Relaxed structures from a DFT study of these cases:
- a 2-atom Mn cluster on bare TiN(111), ending in Ti
- a single Mn adatom on bare TiN(111), ending in Ti
- a 3-atom Mn cluster on bare TiN(111), ending in Ti
- a 4-atom Mn cluster on bare TiN(111), ending in Ti
- a 5-atom Mn cluster on bare TiN(111), ending in Ti
- a 6-atom Mn cluster on bare TiN(111), ending in Ti

They can include metastable forms and reference structures, such as a clean host or a free molecule. Learned potentials proposed many of the starting structures, and made any amorphous part.

A slab (Mn2N36O12Ti48, net moment 0.6 μB), relaxed in r2SCAN+rVV10 with the first 48 atoms held:
98
Lattice="10.3475 0 0 -5.1737 8.9612 0 0 0 26.7" pbc="T T F"
O 1.725 0 2
O 6.898 0 2
O -0.862 1.494 2
O 4.311 1.494 2
O 1.725 2.987 2
O 6.898 2.987 2
O -0.862 4.481 2
O 4.311 4.481 2
O -3.449 5.974 2
O 1.725 5.974 2
O -0.862 7.468 2
O 4.311 7.468 2
Ti 3.449 0 2.95
Ti 8.623 0 2.95
Ti 0.862 1.494 2.95
Ti 6.036 1.494 2.95
Ti -1.725 2.987 2.95
Ti 3.449 2.987 2.95
Ti 0.862 4.481 2.95
Ti 6.036 4.481 2.95
Ti -1.725 5.974 2.95
Ti 3.449 5.974 2.95
Ti -4.312 7.468 2.95
Ti 0.862 7.468 2.95
N 0 0 4.17
N 5.174 0 4.17
N 2.587 1.494 4.17
N 7.761 1.494 4.17
N 0 2.987 4.17
N 5.174 2.987 4.17
N -2.587 4.481 4.17
N 2.587 4.481 4.17
N 0 5.974 4.17
N 5.174 5.974 4.17
N -2.587 7.468 4.17
N 2.587 7.468 4.17
Ti 1.725 0 5.389
Ti 6.898 0 5.389
Ti -0.862 1.494 5.389
Ti 4.311 1.494 5.389
Ti 1.725 2.987 5.389
Ti 6.898 2.987 5.389
Ti -0.862 4.481 5.389
Ti 4.311 4.481 5.389
Ti -3.449 5.974 5.389
Ti 1.725 5.974 5.389
Ti -0.862 7.468 5.389
Ti 4.311 7.468 5.389
N 3.445 0.006 6.624
N 8.622 0.005 6.623
N 0.865 1.502 6.629
N 6.041 1.495 6.63
N -1.72 2.984 6.632
N 3.454 2.99 6.632
N 0.867 4.48 6.631
N 6.039 4.473 6.629
N -1.729 5.968 6.624
N 3.448 5.969 6.624
N 0.858 7.468 6.619
N 6.029 7.468 6.617
Ti -2.59 7.468 7.849
Ti 2.597 7.468 7.85
Ti -0.004 0.022 7.856
Ti 5.162 0.006 7.851
Ti 2.585 1.502 7.877
Ti 7.765 1.488 7.883
Ti 0.012 2.994 7.878
Ti 5.185 2.981 7.878
Ti 2.591 4.486 7.883
Ti 7.759 4.472 7.876
Ti -0.012 5.968 7.852
Ti 5.17 5.953 7.856
N 4.307 7.468 9.045
N 1.735 0.038 9.067
N 6.897 0.005 9.063
N -0.858 1.494 9.1
N 4.313 1.499 9.091
N 1.726 2.995 9.106
N 6.9 2.98 9.105
N -0.861 4.476 9.091
N 4.316 4.481 9.1
N 6.909 5.936 9.068
N 1.724 5.969 9.064
N -0.888 7.468 9.058
Ti -4.284 7.468 10.092
Ti 0.854 7.468 10.122
Ti 0.857 1.492 10.232
Ti 6.038 1.469 10.23
Ti -1.718 2.976 10.221
Ti 3.457 2.999 10.221
Ti 0.865 4.505 10.23
Ti 6.031 4.481 10.231
Ti -1.718 5.976 10.211
Ti -1.719 8.959 10.211
Ti 3.442 6.018 10.284
Ti 3.442 8.919 10.282
Mn 2.229 7.471 12.309
Mn 4.908 7.489 12.302

A slab (Mn2N36O12Ti48, net moment 0.8 μB), relaxed in RPBE with the first 48 atoms held:
98
Lattice="10.3475 0 0 -5.1737 8.9612 0 0 0 26.7" pbc="T T F"
O 1.725 0 2
O 6.898 0 2
O -0.862 1.494 2
O 4.311 1.494 2
O 1.725 2.987 2
O 6.898 2.987 2
O -0.862 4.481 2
O 4.311 4.481 2
O -3.449 5.974 2
O 1.725 5.974 2
O -0.862 7.468 2
O 4.311 7.468 2
Ti 3.449 0 2.95
Ti 8.623 0 2.95
Ti 0.862 1.494 2.95
Ti 6.036 1.494 2.95
Ti -1.725 2.987 2.95
Ti 3.449 2.987 2.95
Ti 0.862 4.481 2.95
Ti 6.036 4.481 2.95
Ti -1.725 5.974 2.95
Ti 3.449 5.974 2.95
Ti -4.312 7.468 2.95
Ti 0.862 7.468 2.95
N 0 0 4.17
N 5.174 0 4.17
N 2.587 1.494 4.17
N 7.761 1.494 4.17
N 0 2.987 4.17
N 5.174 2.987 4.17
N -2.587 4.481 4.17
N 2.587 4.481 4.17
N 0 5.974 4.17
N 5.174 5.974 4.17
N -2.587 7.468 4.17
N 2.587 7.468 4.17
Ti 1.725 0 5.389
Ti 6.898 0 5.389
Ti -0.862 1.494 5.389
Ti 4.311 1.494 5.389
Ti 1.725 2.987 5.389
Ti 6.898 2.987 5.389
Ti -0.862 4.481 5.389
Ti 4.311 4.481 5.389
Ti -3.449 5.974 5.389
Ti 1.725 5.974 5.389
Ti -0.862 7.468 5.389
Ti 4.311 7.468 5.389
N 3.446 0.005 6.659
N 8.623 0.006 6.657
N 0.866 1.502 6.663
N 6.041 1.494 6.665
N -1.719 2.985 6.666
N 3.456 2.989 6.664
N 0.865 4.48 6.664
N 6.04 4.473 6.663
N -1.729 5.969 6.658
N 3.449 5.969 6.655
N 0.857 7.468 6.653
N 6.032 7.469 6.652
Ti -0.002 0.02 7.913
Ti 5.162 0.003 7.911
Ti 2.589 1.503 7.929
Ti 7.769 1.492 7.934
Ti 0.011 2.995 7.933
Ti 5.187 2.98 7.933
Ti 2.593 4.48 7.929
Ti 7.761 4.472 7.931
Ti -0.013 5.971 7.91
Ti 5.173 5.955 7.909
Ti -2.591 7.469 7.907
Ti 2.589 7.469 7.896
N 1.736 0.029 9.149
N 6.9 0.006 9.141
N 1.722 5.969 9.132
N -0.884 7.468 9.148
N 4.306 7.468 9.11
N -0.857 1.495 9.185
N 4.316 1.498 9.175
N 1.727 2.993 9.185
N 6.901 2.982 9.187
N -0.859 4.477 9.176
N 4.318 4.477 9.179
N 6.907 5.949 9.152
Ti -4.307 7.467 10.221
Ti 0.876 7.466 10.243
Ti 3.455 0 10.299
Ti 0.861 1.487 10.317
Ti 6.046 1.472 10.32
Ti 3.454 2.998 10.309
Ti 8.627 2.977 10.31
Ti 0.872 4.505 10.32
Ti 6.031 4.494 10.322
Ti -1.72 5.976 10.301
Ti 3.443 6.021 10.35
Ti 3.445 8.9 10.369
Mn 2.267 7.41 12.366
Mn 4.81 7.352 12.36

A slab (Mn3N36O12Ti48, net moment 6.2 μB), relaxed in PBEsol with the first 48 atoms held:
99
Lattice="10.3475 0 0 -5.1737 8.9612 0 0 0 26.7" pbc="T T F"
O 1.725 0 2
O 6.898 0 2
O -0.862 1.494 2
O 4.311 1.494 2
O 1.725 2.987 2
O 6.898 2.987 2
O -0.862 4.481 2
O 4.311 4.481 2
O -3.449 5.974 2
O 1.725 5.974 2
O -0.862 7.468 2
O 4.311 7.468 2
Ti 3.449 0 2.95
Ti 8.623 0 2.95
Ti 0.862 1.494 2.95
Ti 6.036 1.494 2.95
Ti -1.725 2.987 2.95
Ti 3.449 2.987 2.95
Ti 0.862 4.481 2.95
Ti 6.036 4.481 2.95
Ti -1.725 5.974 2.95
Ti 3.449 5.974 2.95
Ti -4.312 7.468 2.95
Ti 0.862 7.468 2.95
N 0 0 4.17
N 5.174 0 4.17
N 2.587 1.494 4.17
N 7.761 1.494 4.17
N 0 2.987 4.17
N 5.174 2.987 4.17
N -2.587 4.481 4.17
N 2.587 4.481 4.17
N 0 5.974 4.17
N 5.174 5.974 4.17
N -2.587 7.468 4.17
N 2.587 7.468 4.17
Ti 1.725 0 5.389
Ti 6.898 0 5.389
Ti -0.862 1.494 5.389
Ti 4.311 1.494 5.389
Ti 1.725 2.987 5.389
Ti 6.898 2.987 5.389
Ti -0.862 4.481 5.389
Ti 4.311 4.481 5.389
Ti -3.449 5.974 5.389
Ti 1.725 5.974 5.389
Ti -0.862 7.468 5.389
Ti 4.311 7.468 5.389
N 8.623 -0.001 6.603
N 0.867 1.496 6.603
N 6.024 1.497 6.613
N -1.725 2.992 6.603
N 3.444 2.994 6.616
N 0.87 4.493 6.613
N 6.037 4.476 6.616
N -1.716 5.973 6.616
N 3.457 5.979 6.616
N -4.303 7.459 6.613
N 0.863 7.477 6.616
N -1.729 8.959 6.616
Ti 5.155 0.004 7.847
Ti 2.591 1.494 7.841
Ti 7.749 1.495 7.812
Ti 0.007 2.999 7.813
Ti 5.156 2.986 7.848
Ti -2.588 4.484 7.841
Ti 2.594 4.499 7.848
Ti 0.012 5.99 7.848
Ti 5.186 5.96 7.847
Ti -2.579 7.451 7.848
Ti 2.586 7.466 7.84
Ti -5.167 8.951 7.812
N 6.889 0.003 9.042
N -0.86 1.497 9.001
N 1.731 3 9.043
N 6.889 2.991 9.042
N -0.854 4.493 9.043
N 4.319 7.461 9.042
N -3.442 8.955 9.042
N 4.297 1.497 9.089
N 4.313 4.484 9.093
N -3.439 5.964 9.089
N 1.733 5.99 9.088
N -0.86 7.47 9.093
Ti 3.429 0.008 10.164
Ti 8.643 0.035 10.167
Ti 0.831 1.499 10.169
Ti 6.082 1.501 10.151
Ti -1.705 2.963 10.168
Ti 3.429 2.992 10.165
Ti 0.845 4.451 10.152
Ti 6.053 4.467 10.164
Ti -1.71 5.959 10.165
Ti 3.463 6.001 10.163
Ti -4.328 7.511 10.151
Ti 0.879 7.493 10.163
Mn -0.11 2.797 12.149
Mn 10.237 0.189 12.151
Mn 7.979 1.492 12.151

A slab (Mn3N36O12Ti48, net moment 6.2 μB), relaxed in PBEsol with the first 48 atoms held:
99
Lattice="10.3475 0 0 -5.1737 8.9612 0 0 0 26.7" pbc="T T F"
O 1.725 0 2
O 6.898 0 2
O -0.862 1.494 2
O 4.311 1.494 2
O 1.725 2.987 2
O 6.898 2.987 2
O -0.862 4.481 2
O 4.311 4.481 2
O -3.449 5.974 2
O 1.725 5.974 2
O -0.862 7.468 2
O 4.311 7.468 2
Ti 3.449 0 2.95
Ti 8.623 0 2.95
Ti 0.862 1.494 2.95
Ti 6.036 1.494 2.95
Ti -1.725 2.987 2.95
Ti 3.449 2.987 2.95
Ti 0.862 4.481 2.95
Ti 6.036 4.481 2.95
Ti -1.725 5.974 2.95
Ti 3.449 5.974 2.95
Ti -4.312 7.468 2.95
Ti 0.862 7.468 2.95
N 0 0 4.17
N 5.174 0 4.17
N 2.587 1.494 4.17
N 7.761 1.494 4.17
N 0 2.987 4.17
N 5.174 2.987 4.17
N -2.587 4.481 4.17
N 2.587 4.481 4.17
N 0 5.974 4.17
N 5.174 5.974 4.17
N -2.587 7.468 4.17
N 2.587 7.468 4.17
Ti 1.725 0 5.389
Ti 6.898 0 5.389
Ti -0.862 1.494 5.389
Ti 4.311 1.494 5.389
Ti 1.725 2.987 5.389
Ti 6.898 2.987 5.389
Ti -0.862 4.481 5.389
Ti 4.311 4.481 5.389
Ti -3.449 5.974 5.389
Ti 1.725 5.974 5.389
Ti -0.862 7.468 5.389
Ti 4.311 7.468 5.389
N 3.442 0.003 6.603
N 8.623 0.003 6.611
N 0.855 1.496 6.615
N 6.041 1.502 6.603
N -1.72 2.997 6.616
N 3.451 2.988 6.611
N 0.869 4.477 6.615
N 6.042 4.489 6.616
N -1.723 5.977 6.611
N 3.455 5.969 6.615
N 0.868 7.463 6.603
N 6.029 7.471 6.615
Ti 5.174 0.002 7.808
Ti 2.571 1.491 7.838
Ti 7.767 1.509 7.837
Ti 5.184 3 7.837
Ti 0.011 5.963 7.837
Ti -2.602 7.472 7.837
Ti 2.593 7.453 7.837
Ti 10.336 0.002 7.854
Ti 0 2.989 7.858
Ti -2.58 4.493 7.853
Ti 2.594 4.472 7.854
Ti 5.175 5.975 7.858
N 6.903 0.003 8.988
N 4.311 1.499 8.988
N -0.862 7.469 8.987
N 1.71 0.004 9.077
N -0.86 1.505 9.083
N 1.718 2.988 9.083
N 6.908 3.004 9.076
N -0.855 4.479 9.083
N 4.32 4.489 9.083
N 1.735 5.964 9.077
N 6.894 5.98 9.083
N 4.315 7.463 9.083
Ti 8.582 0.006 10.145
Ti 3.475 2.955 10.144
Ti -1.698 6.02 10.146
Ti 3.484 0.006 10.155
Ti 0.876 1.498 10.168
Ti 6.023 1.471 10.154
Ti 8.62 2.985 10.168
Ti 0.862 4.499 10.167
Ti 6.035 4.477 10.168
Ti 3.446 5.988 10.167
Ti -4.295 7.476 10.167
Ti 0.85 7.502 10.156
Mn 6.687 0.019 12.17
Mn 4.427 1.324 12.171
Mn -0.745 7.677 12.166

A slab (Mn3N36O12Ti48, net moment 5.8 μB), relaxed in PBEsol with the first 48 atoms held:
99
Lattice="10.3475 0 0 -5.1737 8.9612 0 0 0 26.7" pbc="T T F"
O 1.725 0 2
O 6.898 0 2
O -0.862 1.494 2
O 4.311 1.494 2
O 1.725 2.987 2
O 6.898 2.987 2
O -0.862 4.481 2
O 4.311 4.481 2
O -3.449 5.974 2
O 1.725 5.974 2
O -0.862 7.468 2
O 4.311 7.468 2
Ti 3.449 0 2.95
Ti 8.623 0 2.95
Ti 0.862 1.494 2.95
Ti 6.036 1.494 2.95
Ti -1.725 2.987 2.95
Ti 3.449 2.987 2.95
Ti 0.862 4.481 2.95
Ti 6.036 4.481 2.95
Ti -1.725 5.974 2.95
Ti 3.449 5.974 2.95
Ti -4.312 7.468 2.95
Ti 0.862 7.468 2.95
N 0 0 4.17
N 5.174 0 4.17
N 2.587 1.494 4.17
N 7.761 1.494 4.17
N 0 2.987 4.17
N 5.174 2.987 4.17
N -2.587 4.481 4.17
N 2.587 4.481 4.17
N 0 5.974 4.17
N 5.174 5.974 4.17
N -2.587 7.468 4.17
N 2.587 7.468 4.17
Ti 1.725 0 5.389
Ti 6.898 0 5.389
Ti -0.862 1.494 5.389
Ti 4.311 1.494 5.389
Ti 1.725 2.987 5.389
Ti 6.898 2.987 5.389
Ti -0.862 4.481 5.389
Ti 4.311 4.481 5.389
Ti -3.449 5.974 5.389
Ti 1.725 5.974 5.389
Ti -0.862 7.468 5.389
Ti 4.311 7.468 5.389
N 8.622 0.007 6.617
N 0.86 1.49 6.604
N 6.03 1.49 6.617
N 3.452 2.988 6.604
N 8.61 2.987 6.614
N 0.861 4.484 6.604
N 6.03 4.485 6.617
N -1.725 5.967 6.617
N 3.455 5.985 6.615
N -4.306 7.47 6.617
N 0.869 7.465 6.617
N -1.718 8.95 6.614
Ti 2.593 1.483 7.814
Ti 7.742 1.496 7.848
Ti -0.013 2.987 7.814
Ti 5.175 2.987 7.841
Ti 2.593 4.492 7.817
Ti 7.741 4.477 7.848
Ti -0.001 5.975 7.842
Ti 5.179 5.992 7.85
Ti -2.575 7.453 7.847
Ti 2.599 7.482 7.85
Ti 0.007 8.943 7.848
Ti 5.172 8.958 7.841
N 4.317 1.484 9.041
N 9.473 1.494 9.039
N 1.724 2.987 9.004
N -0.874 4.481 9.041
N 4.316 4.49 9.044
N 1.73 5.983 9.043
N -3.443 8.951 9.039
N 6.899 0 9.089
N 6.882 2.988 9.083
N -3.449 5.974 9.088
N -0.854 7.454 9.082
N 4.318 7.48 9.086
Ti 3.428 0.036 10.148
Ti -1.683 2.987 10.148
Ti 8.636 0.02 10.166
Ti 0.878 1.521 10.166
Ti 6.014 1.496 10.164
Ti 3.415 2.985 10.171
Ti 0.878 4.45 10.171
Ti 6.014 4.48 10.164
Ti 3.427 5.937 10.154
Ti -1.712 5.957 10.163
Ti 0.872 7.448 10.164
Ti -4.301 7.489 10.165
Mn 2.473 1.669 12.152
Mn 0.212 2.973 12.153
Mn 2.47 4.278 12.158

A slab (Mn3N36O12Ti48, net moment 5 μB), relaxed in r2SCAN+rVV10 with the first 48 atoms held:
99
Lattice="10.3475 0 0 -5.1737 8.9612 0 0 0 26.7" pbc="T T F"
O 1.725 0 2
O 6.898 0 2
O -0.862 1.494 2
O 4.311 1.494 2
O 1.725 2.987 2
O 6.898 2.987 2
O -0.862 4.481 2
O 4.311 4.481 2
O -3.449 5.974 2
O 1.725 5.974 2
O -0.862 7.468 2
O 4.311 7.468 2
Ti 3.449 0 2.95
Ti 8.623 0 2.95
Ti 0.862 1.494 2.95
Ti 6.036 1.494 2.95
Ti -1.725 2.987 2.95
Ti 3.449 2.987 2.95
Ti 0.862 4.481 2.95
Ti 6.036 4.481 2.95
Ti -1.725 5.974 2.95
Ti 3.449 5.974 2.95
Ti -4.312 7.468 2.95
Ti 0.862 7.468 2.95
N 0 0 4.17
N 5.174 0 4.17
N 2.587 1.494 4.17
N 7.761 1.494 4.17
N 0 2.987 4.17
N 5.174 2.987 4.17
N -2.587 4.481 4.17
N 2.587 4.481 4.17
N 0 5.974 4.17
N 5.174 5.974 4.17
N -2.587 7.468 4.17
N 2.587 7.468 4.17
Ti 1.725 0 5.389
Ti 6.898 0 5.389
Ti -0.862 1.494 5.389
Ti 4.311 1.494 5.389
Ti 1.725 2.987 5.389
Ti 6.898 2.987 5.389
Ti -0.862 4.481 5.389
Ti 4.311 4.481 5.389
Ti -3.449 5.974 5.389
Ti 1.725 5.974 5.389
Ti -0.862 7.468 5.389
Ti 4.311 7.468 5.389
N 8.623 0.005 6.631
N 0.863 1.494 6.622
N 6.032 1.492 6.631
N 3.449 2.987 6.622
N 8.614 2.987 6.628
N 0.862 4.48 6.622
N 6.032 4.483 6.631
N -1.724 5.97 6.631
N 3.453 5.982 6.628
N -4.308 7.47 6.631
N 0.866 7.465 6.631
N -1.72 8.954 6.628
Ti 0 0 7.869
Ti 2.59 1.488 7.85
Ti 7.749 1.496 7.869
Ti -0.006 2.987 7.85
Ti 5.174 2.987 7.869
Ti 2.59 4.486 7.85
Ti 7.749 4.479 7.869
Ti 0 5.974 7.869
Ti 5.178 5.986 7.869
Ti -2.579 7.458 7.869
Ti 2.595 7.477 7.869
Ti 0.005 8.95 7.869
N 6.898 0 9.101
N 4.315 1.482 9.069
N 9.473 1.496 9.069
N 1.725 2.987 9.058
N 6.881 2.987 9.092
N -0.875 4.478 9.069
N 4.315 4.493 9.069
N -3.449 5.974 9.101
N 1.733 5.984 9.069
N -0.853 7.453 9.092
N 4.32 7.483 9.092
N -3.441 8.952 9.069
Ti 3.446 0.006 10.189
Ti 8.631 0.015 10.228
Ti 0.865 1.498 10.221
Ti 6.019 1.494 10.228
Ti -1.717 2.987 10.189
Ti 3.444 2.987 10.221
Ti 0.865 4.476 10.221
Ti 6.019 4.481 10.228
Ti -1.716 5.959 10.228
Ti 3.446 5.968 10.189
Ti -4.302 7.482 10.228
Ti 0.871 7.453 10.228
Mn 2.519 1.613 12.345
Mn 0.14 2.987 12.346
Mn 2.518 4.361 12.346

A slab (Mn3N36O12Ti48, net moment 5.6 μB), relaxed in RPBE with the first 48 atoms held:
99
Lattice="10.3475 0 0 -5.1737 8.9612 0 0 0 26.7" pbc="T T F"
O 1.725 0 2
O 6.898 0 2
O -0.862 1.494 2
O 4.311 1.494 2
O 1.725 2.987 2
O 6.898 2.987 2
O -0.862 4.481 2
O 4.311 4.481 2
O -3.449 5.974 2
O 1.725 5.974 2
O -0.862 7.468 2
O 4.311 7.468 2
Ti 3.449 0 2.95
Ti 8.623 0 2.95
Ti 0.862 1.494 2.95
Ti 6.036 1.494 2.95
Ti -1.725 2.987 2.95
Ti 3.449 2.987 2.95
Ti 0.862 4.481 2.95
Ti 6.036 4.481 2.95
Ti -1.725 5.974 2.95
Ti 3.449 5.974 2.95
Ti -4.312 7.468 2.95
Ti 0.862 7.468 2.95
N 0 0 4.17
N 5.174 0 4.17
N 2.587 1.494 4.17
N 7.761 1.494 4.17
N 0 2.987 4.17
N 5.174 2.987 4.17
N -2.587 4.481 4.17
N 2.587 4.481 4.17
N 0 5.974 4.17
N 5.174 5.974 4.17
N -2.587 7.468 4.17
N 2.587 7.468 4.17
Ti 1.725 0 5.389
Ti 6.898 0 5.389
Ti -0.862 1.494 5.389
Ti 4.311 1.494 5.389
Ti 1.725 2.987 5.389
Ti 6.898 2.987 5.389
Ti -0.862 4.481 5.389
Ti 4.311 4.481 5.389
Ti -3.449 5.974 5.389
Ti 1.725 5.974 5.389
Ti -0.862 7.468 5.389
Ti 4.311 7.468 5.389
N 8.623 0.005 6.664
N 0.862 1.493 6.654
N 6.032 1.492 6.664
N 3.45 2.987 6.654
N 8.614 2.987 6.661
N 0.862 4.482 6.654
N 6.032 4.483 6.664
N -1.724 5.969 6.664
N 3.453 5.982 6.662
N -4.308 7.47 6.664
N 0.867 7.465 6.664
N -1.72 8.954 6.661
Ti 2.591 1.487 7.902
Ti 7.747 1.496 7.923
Ti -0.007 2.987 7.903
Ti 5.175 2.987 7.921
Ti 2.59 4.487 7.903
Ti 7.746 4.479 7.923
Ti 0 5.975 7.921
Ti 5.179 5.988 7.923
Ti -2.578 7.457 7.922
Ti 2.596 7.479 7.923
Ti 0.006 8.948 7.923
Ti 5.173 8.96 7.921
N 4.318 1.484 9.148
N 9.474 1.493 9.148
N 1.725 2.987 9.13
N -0.873 4.482 9.149
N 4.317 4.49 9.149
N 1.729 5.984 9.149
N -3.444 8.951 9.148
N 6.898 0 9.181
N 6.883 2.988 9.175
N -3.45 5.974 9.181
N -0.854 7.455 9.174
N 4.319 7.481 9.176
Ti 3.44 0.018 10.286
Ti 8.631 0.015 10.314
Ti 0.872 1.507 10.323
Ti 6.021 1.495 10.315
Ti -1.702 2.987 10.288
Ti 3.433 2.986 10.325
Ti 0.869 4.465 10.328
Ti 6.02 4.48 10.314
Ti -1.716 5.963 10.314
Ti 3.437 5.955 10.287
Ti -4.304 7.482 10.315
Ti 0.869 7.454 10.314
Mn 2.513 1.626 12.419
Mn 0.161 2.978 12.419
Mn 2.51 4.341 12.42

A slab (Mn4N36O12Ti48, net moment 11 μB), relaxed in PBEsol with the first 48 atoms held:
100
Lattice="10.3475 0 0 -5.1737 8.9612 0 0 0 26.7" pbc="T T F"
O 1.725 0 2
O 6.898 0 2
O -0.862 1.494 2
O 4.311 1.494 2
O 1.725 2.987 2
O 6.898 2.987 2
O -0.862 4.481 2
O 4.311 4.481 2
O -3.449 5.974 2
O 1.725 5.974 2
O -0.862 7.468 2
O 4.311 7.468 2
Ti 3.449 0 2.95
Ti 8.623 0 2.95
Ti 0.862 1.494 2.95
Ti 6.036 1.494 2.95
Ti -1.725 2.987 2.95
Ti 3.449 2.987 2.95
Ti 0.862 4.481 2.95
Ti 6.036 4.481 2.95
Ti -1.725 5.974 2.95
Ti 3.449 5.974 2.95
Ti -4.312 7.468 2.95
Ti 0.862 7.468 2.95
N 0 0 4.17
N 5.174 0 4.17
N 2.587 1.494 4.17
N 7.761 1.494 4.17
N 0 2.987 4.17
N 5.174 2.987 4.17
N -2.587 4.481 4.17
N 2.587 4.481 4.17
N 0 5.974 4.17
N 5.174 5.974 4.17
N -2.587 7.468 4.17
N 2.587 7.468 4.17
Ti 1.725 0 5.389
Ti 6.898 0 5.389
Ti -0.862 1.494 5.389
Ti 4.311 1.494 5.389
Ti 1.725 2.987 5.389
Ti 6.898 2.987 5.389
Ti -0.862 4.481 5.389
Ti 4.311 4.481 5.389
Ti -3.449 5.974 5.389
Ti 1.725 5.974 5.389
Ti -0.862 7.468 5.389
Ti 4.311 7.468 5.389
N 8.632 0.011 6.613
N 0.872 1.5 6.617
N 6.046 1.49 6.618
N -1.721 2.993 6.617
N 3.459 2.979 6.614
N 0.858 4.48 6.605
N 6.034 4.475 6.612
N -1.739 5.977 6.613
N 3.448 5.977 6.599
N -4.314 7.477 6.613
N 0.857 7.473 6.605
N -1.721 8.959 6.618
Ti 0.013 0.022 7.847
Ti 5.173 0.006 7.847
Ti 0 2.982 7.845
Ti 5.187 2.967 7.847
Ti 2.587 4.469 7.809
Ti 7.745 4.478 7.846
Ti -0.02 5.976 7.815
Ti 5.174 5.975 7.818
Ti -2.603 7.472 7.847
Ti 2.586 7.481 7.81
Ti 2.604 1.482 7.853
Ti 7.777 1.506 7.853
N -0.873 4.485 9.05
N 4.316 4.474 9.022
N 1.712 5.978 8.994
N -0.873 7.47 9.05
N 4.315 7.481 9.023
N 1.733 0.01 9.097
N 6.911 0.013 9.053
N -0.852 1.504 9.098
N 4.322 1.487 9.099
N 1.736 2.979 9.052
N 6.908 2.981 9.096
N 6.889 5.978 9.068
Ti 3.436 5.979 10.147
Ti 0.882 1.516 10.165
Ti 6.056 1.483 10.166
Ti -1.708 3.012 10.167
Ti 3.441 3.042 10.166
Ti 0.885 4.519 10.169
Ti 6.003 4.519 10.163
Ti -1.69 5.981 10.17
Ti 0.884 7.44 10.171
Ti 6.001 7.441 10.165
Ti -1.709 8.947 10.168
Ti 3.441 8.92 10.166
Mn 0.227 5.974 12.149
Mn 2.479 4.678 12.201
Mn 4.877 5.966 12.209
Mn 2.486 7.269 12.201

A slab (Mn4N36O12Ti48, net moment 3.1 μB), relaxed in PBEsol with the first 48 atoms held:
100
Lattice="10.3475 0 0 -5.1737 8.9612 0 0 0 26.7" pbc="T T F"
O 1.725 0 2
O 6.898 0 2
O -0.862 1.494 2
O 4.311 1.494 2
O 1.725 2.987 2
O 6.898 2.987 2
O -0.862 4.481 2
O 4.311 4.481 2
O -3.449 5.974 2
O 1.725 5.974 2
O -0.862 7.468 2
O 4.311 7.468 2
Ti 3.449 0 2.95
Ti 8.623 0 2.95
Ti 0.862 1.494 2.95
Ti 6.036 1.494 2.95
Ti -1.725 2.987 2.95
Ti 3.449 2.987 2.95
Ti 0.862 4.481 2.95
Ti 6.036 4.481 2.95
Ti -1.725 5.974 2.95
Ti 3.449 5.974 2.95
Ti -4.312 7.468 2.95
Ti 0.862 7.468 2.95
N 0 0 4.17
N 5.174 0 4.17
N 2.587 1.494 4.17
N 7.761 1.494 4.17
N 0 2.987 4.17
N 5.174 2.987 4.17
N -2.587 4.481 4.17
N 2.587 4.481 4.17
N 0 5.974 4.17
N 5.174 5.974 4.17
N -2.587 7.468 4.17
N 2.587 7.468 4.17
Ti 1.725 0 5.389
Ti 6.898 0 5.389
Ti -0.862 1.494 5.389
Ti 4.311 1.494 5.389
Ti 1.725 2.987 5.389
Ti 6.898 2.987 5.389
Ti -0.862 4.481 5.389
Ti 4.311 4.481 5.389
Ti -3.449 5.974 5.389
Ti 1.725 5.974 5.389
Ti -0.862 7.468 5.389
Ti 4.311 7.468 5.389
N 3.445 0.006 6.615
N 8.621 0.007 6.605
N 0.869 1.506 6.611
N 6.037 1.489 6.618
N -1.717 2.986 6.618
N 3.458 2.991 6.615
N 0.863 4.49 6.615
N 6.044 4.471 6.613
N -1.728 5.97 6.616
N 3.449 5.975 6.603
N -4.308 7.471 6.603
N 0.851 7.47 6.612
Ti 0.002 0.011 7.814
Ti 2.594 1.509 7.849
Ti 7.759 1.498 7.844
Ti 0.015 3.006 7.849
Ti 2.586 4.478 7.833
Ti -0.016 5.978 7.849
Ti 5.181 5.962 7.813
Ti -2.584 7.468 7.835
Ti 2.577 7.473 7.814
Ti -0.022 8.959 7.849
Ti 5.188 2.975 7.853
Ti 7.766 4.464 7.854
N 1.731 0.013 9.041
N 6.89 0.007 9.043
N -0.858 1.507 9.043
N 4.32 4.47 9.045
N -3.439 5.965 9.046
N 1.715 5.977 9.041
N 4.313 7.474 9.002
N 4.313 1.495 9.098
N 1.735 3.006 9.092
N 6.91 2.973 9.099
N -0.859 4.482 9.099
N -0.879 7.471 9.091
Ti 3.469 6.006 10.129
Ti 6.011 7.474 10.131
Ti 3.424 0.003 10.172
Ti 0.842 1.458 10.151
Ti 6.052 1.471 10.17
Ti -1.704 2.968 10.171
Ti 3.464 3.015 10.163
Ti 0.883 4.51 10.17
Ti 6.015 4.53 10.161
Ti -1.746 5.981 10.163
Ti 0.913 7.474 10.152
Ti 3.473 8.932 10.185
Mn 2.78 7.468 12.177
Mn 5.077 8.8 12.176
Mn 5.056 6.186 12.258
Mn 4.086 7.869 14.074
